Relaxed surfaces of Ho3Cu2Ga3 (Cmcm)

Miller indices refer to the conventional cell with roughly a = 4.3 Å, b = 10.3 Å, c = 14.4 Å. A slab's termination, or an adsorbate's site, needn't be the most stable one. Unless it was free, the lattice is the bulk crystal's, which may come from another functional.

A (001) slab (4 Cu, 6 Ga and 6 Ho atoms), relaxed in r2SCAN with the first 11 atoms held:
16
Lattice="4.2734 0 0 2.1367 5.1088 0 0 0 27.6328" pbc="T T F"
Ho 4.273 4.074 6.538
Cu 2.137 2.108 6.899
Ga 4.273 1.064 7.099
Ga 2.137 3.993 8.542
Cu 4.273 3.093 9.403
Ho 2.137 0.987 9.493
Ga 4.273 1.68 11.542
Ho 2.137 3.794 11.542
Ho 2.137 0.987 13.591
Cu 4.273 3.069 13.683
Ga 2.137 3.927 14.565
Ga 4.273 1.232 15.721
Cu 2.137 2.074 16.563
Ho 4.273 4.218 16.643
Ga 2.137 3.503 18.611
Ho 4.273 1.413 18.733

A (001) slab (4 Cu, 6 Ga and 6 Ho atoms), relaxed in r2SCAN with the first 10 atoms held:
16
Lattice="4.2734 0 0 2.1367 5.1088 0 0 0 27.6328" pbc="T T F"
Ho 4.273 1.371 6.421
Ga 2.137 3.462 6.532
Ho 4.273 4.18 8.496
Cu 2.137 2.038 8.592
Ga 4.273 1.182 9.442
Ga 2.137 3.927 10.568
Cu 4.273 3.069 11.449
Ho 2.137 0.987 11.542
Ga 4.273 1.68 13.591
Ho 2.137 3.794 13.591
Ho 2.137 0.962 15.621
Cu 4.273 3.077 15.73
Ga 2.137 3.979 16.584
Ga 4.273 1.05 18.022
Cu 2.137 2.091 18.218
Ho 4.273 4.062 18.584

A (001) slab with CO added as an adsorbate (1 C, 8 Cu, 12 Ga, 12 Ho and 1 O atoms), relaxed in r2SCAN with the first 22 atoms held:
34
Lattice="2.1367 5.1088 0 -6.41 5.1088 0 0 0 27.6328" pbc="T T F"
Ho -4.273 4.074 6.538
Ho 0 4.074 6.538
Cu -2.137 2.108 6.899
Cu -4.273 7.217 6.899
Ga 0 1.064 7.099
Ga -2.137 6.173 7.099
Ga -2.137 3.993 8.542
Ga -4.273 9.102 8.542
Cu 0 3.093 9.403
Cu -2.137 8.202 9.403
Ho -4.273 6.095 9.493
Ho 0 6.095 9.493
Ga 0 1.68 11.542
Ho -2.137 3.794 11.542
Ga -2.137 6.789 11.542
Ho -4.273 8.903 11.542
Ho -4.273 6.095 13.591
Ho 0 6.095 13.591
Cu 0 3.069 13.683
Cu -2.137 8.178 13.683
Ga -2.137 3.927 14.565
Ga -4.273 9.036 14.565
Ga -0.004 1.224 15.739
Ga -2.135 6.296 15.727
Cu -2.143 2.08 16.472
Cu -4.27 7.245 16.499
Ho -4.244 4.158 16.573
Ho -0.019 4.257 16.701
Ga -4.181 8.733 18.524
Ga -2.237 3.251 18.597
Ho 0.364 1.395 18.832
C -4.367 4.632 18.798
Ho -2.545 6.268 18.806
O -4.345 5.456 19.895

A (001) slab with CO added as an adsorbate (1 C, 8 Cu, 12 Ga, 12 Ho and 1 O atoms), relaxed in r2SCAN with the first 22 atoms held:
34
Lattice="2.1367 5.1088 0 -6.41 5.1088 0 0 0 27.6328" pbc="T T F"
Ho -4.273 4.074 6.538
Ho 0 4.074 6.538
Cu -2.137 2.108 6.899
Cu -4.273 7.217 6.899
Ga 0 1.064 7.099
Ga -2.137 6.173 7.099
Ga -2.137 3.993 8.542
Ga -4.273 9.102 8.542
Cu 0 3.093 9.403
Cu -2.137 8.202 9.403
Ho -4.273 6.095 9.493
Ho 0 6.095 9.493
Ga 0 1.68 11.542
Ho -2.137 3.794 11.542
Ga -2.137 6.789 11.542
Ho -4.273 8.903 11.542
Ho -4.273 6.095 13.591
Ho 0 6.095 13.591
Cu 0 3.069 13.683
Cu -2.137 8.178 13.683
Ga -2.137 3.927 14.565
Ga -4.273 9.036 14.565
Ga -0.01 1.171 15.742
Ga -2.13 6.291 15.712
Cu -4.296 7.235 16.417
Cu -2.138 2.041 16.488
Ho -4.258 4.207 16.583
Ho -0.031 4.224 16.766
Ga -4.289 8.578 18.553
Ho 0.293 1.238 18.75
Ga -2.168 3.176 18.674
Ho -2.389 6.517 18.707
C -4.283 3.701 18.972
O -4.21 5.115 18.964

A (001) slab (8 Cu, 12 Ga and 12 Ho atoms), relaxed in r2SCAN with the first 22 atoms held:
32
Lattice="2.1367 5.1088 0 -6.41 5.1088 0 0 0 27.6328" pbc="T T F"
Ho -4.273 4.074 6.538
Ho 0 4.074 6.538
Cu -2.137 2.108 6.899
Cu -4.273 7.217 6.899
Ga 0 1.064 7.099
Ga -2.137 6.173 7.099
Ga -2.137 3.993 8.542
Ga -4.273 9.102 8.542
Cu 0 3.093 9.403
Cu -2.137 8.202 9.403
Ho -4.273 6.095 9.493
Ho 0 6.095 9.493
Ga 0 1.68 11.542
Ho -2.137 3.794 11.542
Ga -2.137 6.789 11.542
Ho -4.273 8.903 11.542
Ho -4.273 6.095 13.591
Ho 0 6.095 13.591
Cu 0 3.069 13.683
Cu -2.137 8.178 13.683
Ga -2.137 3.927 14.565
Ga -4.273 9.036 14.565
Ga 0 1.233 15.714
Ga -2.137 6.342 15.716
Cu -2.135 2.077 16.562
Ho -4.272 4.221 16.641
Ho 0.004 4.221 16.641
Cu -4.274 7.187 16.56
Ga -2.132 3.509 18.611
Ga -4.272 8.611 18.622
Ho 0.011 1.411 18.73
Ho -2.139 6.525 18.733
